Relaxed structures from a DFT study of ring-C5 adsorbed on Ru(0001)

They can include metastable forms and reference structures, such as a clean host or a free molecule. Learned potentials proposed many of the starting structures, and made any amorphous part.

A slab (C5Ru64), relaxed in rev-vdW-DF2 with the first 32 atoms held:
69
Lattice="10.8425 0 0 -5.4212 9.3898 0 0 0 20" pbc="T T F"
Ru 0 1.565 6
Ru 2.711 1.565 6
Ru 5.421 1.565 6
Ru 8.132 1.565 6
Ru -1.355 3.912 6
Ru 1.355 3.912 6
Ru 4.066 3.912 6
Ru 6.777 3.912 6
Ru -2.711 6.26 6
Ru 0 6.26 6
Ru 2.711 6.26 6
Ru 5.421 6.26 6
Ru -4.066 8.607 6
Ru -1.355 8.607 6
Ru 1.355 8.607 6
Ru 4.066 8.607 6
Ru 1.355 0.783 8.138
Ru 4.066 0.783 8.138
Ru 6.777 0.783 8.138
Ru 9.487 0.783 8.138
Ru 0 3.13 8.138
Ru 2.711 3.13 8.138
Ru 5.421 3.13 8.138
Ru 8.132 3.13 8.138
Ru -1.355 5.477 8.138
Ru 1.355 5.477 8.138
Ru 4.066 5.477 8.138
Ru 6.777 5.477 8.138
Ru -2.711 7.825 8.138
Ru 0 7.825 8.138
Ru 2.711 7.825 8.138
Ru 5.421 7.825 8.138
Ru 0.006 6.219 10.22
Ru -1.404 8.637 10.219
Ru 1.421 8.637 10.218
Ru 0.004 1.551 10.278
Ru 2.711 1.561 10.262
Ru 5.427 1.551 10.303
Ru 8.147 1.569 10.259
Ru -1.347 3.913 10.287
Ru 1.356 3.913 10.288
Ru 4.068 3.898 10.272
Ru 6.786 3.896 10.272
Ru -2.698 6.257 10.307
Ru 2.706 6.259 10.311
Ru 5.425 6.26 10.273
Ru -4.059 8.599 10.264
Ru 4.077 8.602 10.261
Ru 0.013 7.904 12.209
Ru 1.331 0.771 12.331
Ru 9.512 0.766 12.331
Ru 0.001 3.066 12.336
Ru 2.705 3.127 12.332
Ru 5.419 3.129 12.341
Ru 8.134 3.13 12.335
Ru 4.086 5.449 12.337
Ru 6.75 5.443 12.336
Ru 5.425 7.81 12.335
Ru 4.053 0.821 12.444
Ru 6.794 0.825 12.439
Ru -1.367 5.441 12.403
Ru 1.355 5.437 12.417
Ru -2.735 7.73 12.44
Ru 2.738 7.747 12.438
C 0.043 6.598 13.842
C -1.202 7.459 13.889
C 1.234 7.521 13.903
C -0.755 8.879 13.938
C 0.724 8.917 13.947
